Relaxed structures from a DFT study of the gas-phase abstraction Ru(CH3)Cp(CO)2 + OH → Ru(CH2)Cp(CO)2 + H2O

They can include metastable forms and fragments. Learned potentials proposed many of the starting structures.

The reactants' complex (8 C, 9 H, 3 O and 1 Ru atoms, doublet), relaxed in ωB97X-D3(BJ):
21
pbc="F F F"
Ru 0.376 0.28 -0.372
C -1.266 -0.381 -1.558
H -1.814 -1.202 -1.064
H -1.988 0.442 -1.672
H -0.992 -0.721 -2.568
C 0.883 1.571 1.393
H 1.538 2.439 1.326
C 1.285 0.245 1.686
H 2.304 -0.088 1.885
C 0.111 -0.589 1.692
H 0.075 -1.653 1.924
C -1.008 0.244 1.411
H -2.041 -0.09 1.329
C -0.546 1.574 1.207
H -1.166 2.444 0.995
C 1.482 -0.96 -1.232
O 2.175 -1.707 -1.753
C 0.672 1.523 -1.731
O 0.839 2.306 -2.55
O -0.33 -3.174 0.16
H -0.59 -2.506 -0.509
